Relaxed structures from a DFT study of the reaction PH2* → PH* + H* (decomposition of an adsorbed fragment; the group's H moves to a surface Si atom that is two bonds from its site) at two neighbouring atoms of a step's edge (Si-PH2 and bare Si) on otherwise H-covered 4H-SiC(000-1) with bilayer steps

They can include metastable forms and reference structures, such as a clean host or a free molecule. Learned potentials proposed many of the starting structures, and made any amorphous part.

A slab (C80H72PSi80, net moment 1 μB), relaxed in r2SCAN+rVV10 with the first 96 atoms held:
233
Lattice="12.2996 0 0 0 21.3035 0 0 0 20" pbc="T T F"
H 0 0 6
H 3.075 0 6
H 6.15 0 6
H 9.225 0 6
H 1.537 2.663 6
H 4.612 2.663 6
H 7.687 2.663 6
H 10.762 2.663 6
H 0 5.326 6
H 3.075 5.326 6
H 6.15 5.326 6
H 9.225 5.326 6
H 1.537 7.989 6
H 4.612 7.989 6
H 7.687 7.989 6
H 10.762 7.989 6
H 0 10.652 6
H 3.075 10.652 6
H 6.15 10.652 6
H 9.225 10.652 6
H 1.537 13.315 6
H 4.612 13.315 6
H 7.687 13.315 6
H 10.762 13.315 6
H 0 15.978 6
H 3.075 15.978 6
H 6.15 15.978 6
H 9.225 15.978 6
H 1.537 18.641 6
H 4.612 18.641 6
H 7.687 18.641 6
H 10.762 18.641 6
Si 0 0 7.49
Si 3.075 0 7.49
Si 6.15 0 7.49
Si 9.225 0 7.49
Si 1.537 2.663 7.49
Si 4.612 2.663 7.49
Si 7.687 2.663 7.49
Si 10.762 2.663 7.49
Si 0 5.326 7.49
Si 3.075 5.326 7.49
Si 6.15 5.326 7.49
Si 9.225 5.326 7.49
Si 1.537 7.989 7.49
Si 4.612 7.989 7.49
Si 7.687 7.989 7.49
Si 10.762 7.989 7.49
Si 0 10.652 7.49
Si 3.075 10.652 7.49
Si 6.15 10.652 7.49
Si 9.225 10.652 7.49
Si 1.537 13.315 7.49
Si 4.612 13.315 7.49
Si 7.687 13.315 7.49
Si 10.762 13.315 7.49
Si 0 15.978 7.49
Si 3.075 15.978 7.49
Si 6.15 15.978 7.49
Si 9.225 15.978 7.49
Si 1.537 18.641 7.49
Si 4.612 18.641 7.49
Si 7.687 18.641 7.49
Si 10.762 18.641 7.49
C 0 1.775 8.117
C 3.075 1.775 8.117
C 6.15 1.775 8.117
C 9.225 1.775 8.117
C 1.537 4.438 8.117
C 4.612 4.438 8.117
C 7.687 4.438 8.117
C 10.762 4.438 8.117
C 0 7.101 8.117
C 3.075 7.101 8.117
C 6.15 7.101 8.117
C 9.225 7.101 8.117
C 1.537 9.764 8.117
C 4.612 9.764 8.117
C 7.687 9.764 8.117
C 10.762 9.764 8.117
C 0 12.427 8.117
C 3.075 12.427 8.117
C 6.15 12.427 8.117
C 9.225 12.427 8.117
C 1.537 15.09 8.117
C 4.612 15.09 8.117
C 7.687 15.09 8.117
C 10.762 15.09 8.117
C 0 17.753 8.117
C 3.075 17.753 8.117
C 6.15 17.753 8.117
C 9.225 17.753 8.117
C 1.537 20.416 8.117
C 4.612 20.416 8.117
C 7.687 20.416 8.117
C 10.762 20.416 8.117
Si 0 1.779 10.002
Si 3.075 1.779 10.002
Si 6.15 1.779 10.002
Si 9.225 1.778 10.002
Si 1.538 4.442 10
Si 4.611 4.439 9.997
Si 7.69 4.439 9.996
Si 10.763 4.441 9.999
Si 0.001 7.104 10.001
Si 3.074 7.104 9.998
Si 6.149 7.097 10.002
Si 9.229 7.104 9.994
Si 1.534 9.764 9.998
Si 4.615 9.759 10.007
Si 7.686 9.756 10.008
Si 10.762 9.762 9.999
Si 3.075 12.422 9.998
Si 6.15 12.424 9.998
Si 9.224 12.423 9.998
Si 12.298 12.424 9.999
Si 1.537 15.089 10.008
Si 4.612 15.09 10.008
Si 7.687 15.09 10.008
Si 10.762 15.09 10.008
Si 0 17.747 10.014
Si 3.075 17.747 10.014
Si 6.15 17.747 10.014
Si 9.224 17.748 10.014
Si 1.537 20.422 9.986
Si 4.612 20.423 9.986
Si 7.687 20.423 9.986
Si 10.762 20.422 9.986
C 1.537 0.889 10.591
C 4.612 0.889 10.591
C 7.687 0.889 10.591
C 10.763 0.889 10.591
C 0 3.555 10.592
C 3.074 3.554 10.591
C 6.15 3.556 10.591
C 9.226 3.554 10.591
C 1.539 6.218 10.584
C 4.608 6.213 10.573
C 7.695 6.214 10.569
C 10.763 6.217 10.582
C -0.001 8.875 10.633
C 3.073 8.881 10.623
C 9.226 8.873 10.631
C 1.536 11.534 10.631
C 4.614 11.533 10.631
C 7.685 11.533 10.628
C 10.761 11.534 10.63
C -0.001 14.196 10.628
C 3.075 14.195 10.628
C 6.149 14.196 10.628
C 9.224 14.195 10.628
C 0 19.537 10.567
C 3.075 19.537 10.567
C 6.15 19.537 10.567
C 9.225 19.537 10.567
C 6.148 8.857 10.665
C 1.537 16.867 10.663
C 4.612 16.867 10.663
C 7.687 16.868 10.663
C 10.762 16.867 10.663
H 1.537 0.883 11.692
H 4.612 0.884 11.692
H 7.687 0.883 11.692
H 10.762 0.883 11.692
H 0 3.559 11.693
H 3.076 3.558 11.693
H 6.149 3.558 11.692
H 9.224 3.558 11.693
H 1.547 6.211 11.685
H 4.596 6.201 11.671
H 7.722 6.201 11.665
H 10.761 6.202 11.682
H 0 19.584 11.661
H 3.075 19.584 11.661
H 6.15 19.584 11.661
H 9.225 19.584 11.661
Si 3.068 8.882 12.502
Si 9.223 8.876 12.511
Si 12.293 8.867 12.513
Si 1.535 11.521 12.52
Si 4.609 11.527 12.518
Si 7.687 11.527 12.516
Si 10.76 11.52 12.521
Si 3.073 14.178 12.516
Si 6.149 14.179 12.516
Si 9.225 14.179 12.516
Si 12.298 14.177 12.517
Si 6.15 8.869 12.565
Si 1.536 16.846 12.564
Si 4.611 16.846 12.564
Si 7.687 16.847 12.564
Si 10.762 16.847 12.564
H 9.206 7.473 13.039
H 12.289 7.466 13.038
C 1.526 9.737 13.127
C 10.759 9.739 13.121
C 4.604 9.752 13.134
C 7.695 9.756 13.12
C 3.071 12.403 13.117
C 6.149 12.405 13.116
C 9.224 12.405 13.115
C 12.297 12.402 13.118
C 1.536 15.054 13.115
C 4.611 15.054 13.114
C 7.687 15.055 13.114
C 10.762 15.055 13.114
H 6.549 5.97 13.215
C -0.001 17.605 13.313
C 3.074 17.604 13.313
C 6.149 17.604 13.313
C 9.224 17.605 13.313
H 0 18.695 13.303
H 3.074 18.694 13.303
H 6.148 18.694 13.304
H 9.224 18.695 13.303
H 4.701 6.763 13.74
P 6.072 7.061 13.98
H 1.53 9.739 14.225
H 10.758 9.739 14.22
H 4.581 9.767 14.232
H 7.711 9.758 14.219
H 3.074 12.412 14.218
H 6.15 12.41 14.216
H 9.221 12.41 14.216
H 12.298 12.409 14.218
H 1.536 15.042 14.215
H 4.611 15.041 14.215
H 7.687 15.042 14.215
H 10.761 15.042 14.215
H -0.001 17.302 14.369
H 3.074 17.301 14.369
H 6.149 17.301 14.369
H 9.224 17.302 14.369
